Relaxed structures: Si0.90625Sn0.09375/Si0.9375Ge0.0625 on Si(001)

Each layer is strained to the substrate's lattice, and an alloy is one quasirandom cell.

A superlattice of the two layers (Ge2Si91Sn3), relaxed in r2SCAN:
96
Lattice="7.682 0 0 0 7.682 0 0 0 33.1856" pbc="T T T"
Si 3.849 3.839 0.738
Si 3.863 7.677 0.717
Si 7.662 7.679 0.732
Si 7.676 3.837 0.753
Si 1.928 0.001 2.043
Si 1.928 3.832 2.102
Si 5.756 3.842 2.132
Si 5.755 7.672 2.129
Si 1.937 1.883 3.438
Si 1.923 5.79 3.415
Si 5.749 1.915 3.498
Si 5.758 5.757 3.519
Si 0.03 1.888 4.805
Si 0.054 5.779 4.828
Si 3.786 5.778 4.837
Si 3.815 1.89 4.867
Si 0.145 3.818 6.115
Si 0.032 0.009 6.226
Si 3.694 3.848 6.167
Si 3.816 7.658 6.275
Sn 5.783 3.915 7.563
Si 5.789 7.614 7.567
Si 1.9 0.021 7.677
Si 1.893 3.812 7.665
Si 1.81 5.758 8.989
Si 1.912 1.918 9.119
Si 5.896 5.887 9.092
Sn 5.746 1.814 9.24
Si 0.042 5.792 10.528
Sn 3.824 5.785 10.527
Si 0.14 1.912 10.651
Si 3.681 1.906 10.671
Si 0.027 3.872 11.943
Si 0.059 7.668 11.985
Si 3.785 0.086 12.101
Si 3.813 3.763 12.058
Si 5.787 0.024 13.342
Si 5.786 3.824 13.34
Si 1.893 3.858 13.397
Si 1.893 7.674 13.453
Si 5.794 1.924 14.74
Si 5.764 5.765 14.7
Si 1.888 1.937 14.772
Si 1.914 5.753 14.788
Si 3.849 1.928 16.091
Si 3.86 5.761 16.106
Si 7.659 5.76 16.117
Si 7.673 1.928 16.15
Si 3.848 0.005 17.467
Si 3.855 3.841 17.472
Si 7.666 3.851 17.498
Si 7.673 7.677 17.492
Si 1.926 3.848 18.832
Si 1.926 7.679 18.84
Si 5.754 0.002 18.856
Si 5.754 3.843 18.866
Si 1.924 1.928 20.198
Si 5.756 1.92 20.224
Si 1.926 5.758 20.21
Si 5.754 5.765 20.227
Si 0.007 1.925 21.569
Si 3.832 1.925 21.585
Si 0.006 5.759 21.579
Si 3.834 5.759 21.591
Si 0.026 0.007 22.928
Si 3.814 0.002 22.942
Si 0.002 3.836 22.949
Si 3.839 3.84 22.963
Si 1.914 0.005 24.324
Ge 5.766 0.005 24.324
Si 1.915 3.836 24.325
Si 5.767 3.835 24.325
Si 1.919 1.92 25.701
Si 5.763 1.945 25.725
Si 5.786 5.737 25.702
Si 1.895 5.761 25.678
Si 0.006 1.923 27.079
Si 3.835 1.923 27.08
Si 0.006 5.757 27.077
Ge 3.835 5.757 27.078
Si 0.01 3.839 28.448
Si 0.002 7.681 28.443
Si 3.839 0.023 28.467
Si 3.832 3.816 28.471
Si 1.915 0.003 29.826
Si 5.767 0.001 29.817
Si 1.915 3.834 29.835
Si 5.767 3.835 29.808
Si 1.914 1.917 31.205
Si 5.769 1.924 31.18
Si 1.919 5.76 31.194
Si 5.765 5.753 31.175
Si 3.854 1.922 32.549
Si 3.851 5.754 32.546
Si 7.67 1.921 32.564
Si 7.674 5.754 32.558
